Relaxed surfaces of ZrAuGa (P-6m2)

Miller indices refer to the conventional cell with roughly a = 4.2 Å, c = 6.8 Å. A slab's termination, or an adsorbate's site, needn't be the most stable one. Unless it was free, the lattice is the bulk crystal's, which may come from another functional.

A (0001) slab (4 Au, 4 Ga and 4 Zr atoms), relaxed in r2SCAN+rVV10 with the first 8 atoms held:
12
Lattice="4.332 0 0 -2.166 3.7517 0 0 0 27.0756" pbc="T T F"
Au 0 2.501 6.637
Ga 2.166 1.251 6.671
Zr 0 0 8.164
Ga 2.166 1.251 9.624
Au 0 2.501 10.133
Zr 0 0 11.57
Au 0 2.501 13.006
Ga 2.166 1.251 13.515
Zr 0 0 14.925
Ga 2.166 1.251 16.329
Au 0 2.501 17.09
Zr 0 0 18.01

A (0001) slab with H added as an adsorbate (12 Au, 12 Ga, 1 H and 12 Zr atoms), relaxed in r2SCAN+rVV10 with the first 24 atoms held:
37
Lattice="0 7.5033 0 -6.4981 3.7517 0 0 0 27.0756" pbc="T T F"
Au -4.332 2.501 6.637
Au 0 2.501 6.637
Au -2.166 6.253 6.637
Ga -2.166 1.251 6.671
Ga -4.332 5.002 6.671
Ga 0 5.002 6.671
Zr 0 0 8.164
Zr -2.166 3.752 8.164
Zr -4.332 7.503 8.164
Ga -2.166 1.251 9.624
Ga -4.332 5.002 9.624
Ga 0 5.002 9.624
Au -4.332 2.501 10.133
Au 0 2.501 10.133
Au -2.166 6.253 10.133
Zr 0 0 11.57
Zr -2.166 3.752 11.57
Zr -4.332 7.503 11.57
Au -4.332 2.501 13.006
Au 0 2.501 13.006
Au -2.166 6.253 13.006
Ga -2.166 1.251 13.515
Ga -4.332 5.002 13.515
Ga 0 5.002 13.515
Zr 0 0 14.926
Zr -2.166 3.752 14.932
Zr -4.332 7.503 14.932
Ga -2.18 1.259 16.342
Ga -4.318 5.01 16.342
Ga 0 4.986 16.342
Au -4.372 2.524 17.116
Au 0 2.455 17.116
Au -2.126 6.276 17.115
Zr -2.166 3.752 18.005
Zr -4.332 7.503 18.005
Zr 0 0 18.227
H -0.001 7.503 20.127

A (0001) slab with H added as an adsorbate (12 Au, 12 Ga, 1 H and 12 Zr atoms), relaxed in r2SCAN+rVV10 with the first 24 atoms held:
37
Lattice="0 7.5033 0 -6.4981 3.7517 0 0 0 27.0756" pbc="T T F"
Au -4.332 2.501 6.637
Au 0 2.501 6.637
Au -2.166 6.253 6.637
Ga -2.166 1.251 6.671
Ga -4.332 5.002 6.671
Ga 0 5.002 6.671
Zr 0 0 8.164
Zr -2.166 3.752 8.164
Zr -4.332 7.503 8.164
Ga -2.166 1.251 9.624
Ga -4.332 5.002 9.624
Ga 0 5.002 9.624
Au -4.332 2.501 10.133
Au 0 2.501 10.133
Au -2.166 6.253 10.133
Zr 0 0 11.57
Zr -2.166 3.752 11.57
Zr -4.332 7.503 11.57
Au -4.332 2.501 13.006
Au 0 2.501 13.006
Au -2.166 6.253 13.006
Ga -2.166 1.251 13.515
Ga -4.332 5.002 13.515
Ga 0 5.002 13.515
Zr -2.152 3.743 14.951
Zr -4.332 7.52 14.951
Zr -0.014 7.495 14.951
Ga -4.332 5.002 16.289
Ga -2.166 1.251 16.373
Ga 0 5.002 16.373
Au -0.152 2.589 17.082
Au -2.014 6.34 17.082
Au -4.332 9.829 17.082
Zr -6.225 3.909 18.135
Zr -2.439 3.909 18.135
Zr -4.332 7.188 18.135
H -4.332 5.002 18.981

A (0001) slab with H added as an adsorbate (12 Au, 12 Ga, 1 H and 12 Zr atoms), relaxed in r2SCAN+rVV10 with the first 24 atoms held:
37
Lattice="0 7.5033 0 -6.4981 3.7517 0 0 0 27.0756" pbc="T T F"
Au -4.332 2.501 6.637
Au 0 2.501 6.637
Au -2.166 6.253 6.637
Ga -2.166 1.251 6.671
Ga -4.332 5.002 6.671
Ga 0 5.002 6.671
Zr 0 0 8.164
Zr -2.166 3.752 8.164
Zr -4.332 7.503 8.164
Ga -2.166 1.251 9.624
Ga -4.332 5.002 9.624
Ga 0 5.002 9.624
Au -4.332 2.501 10.133
Au 0 2.501 10.133
Au -2.166 6.253 10.133
Zr 0 0 11.57
Zr -2.166 3.752 11.57
Zr -4.332 7.503 11.57
Au -4.332 2.501 13.006
Au 0 2.501 13.006
Au -2.166 6.253 13.006
Ga -2.166 1.251 13.515
Ga -4.332 5.002 13.515
Ga 0 5.002 13.515
Zr -2.239 3.794 14.908
Zr 0 7.419 14.908
Zr -4.259 7.546 14.908
Au 0 2.501 15.969
Ga -4.261 4.961 16.451
Ga 0 5.084 16.451
Ga -2.237 8.713 16.451
Au -4.332 2.501 17.249
Au -2.166 6.253 17.249
Zr 0 0.352 17.994
Zr -1.861 3.576 17.994
Zr -4.637 7.327 17.994
H 0 2.501 18.832
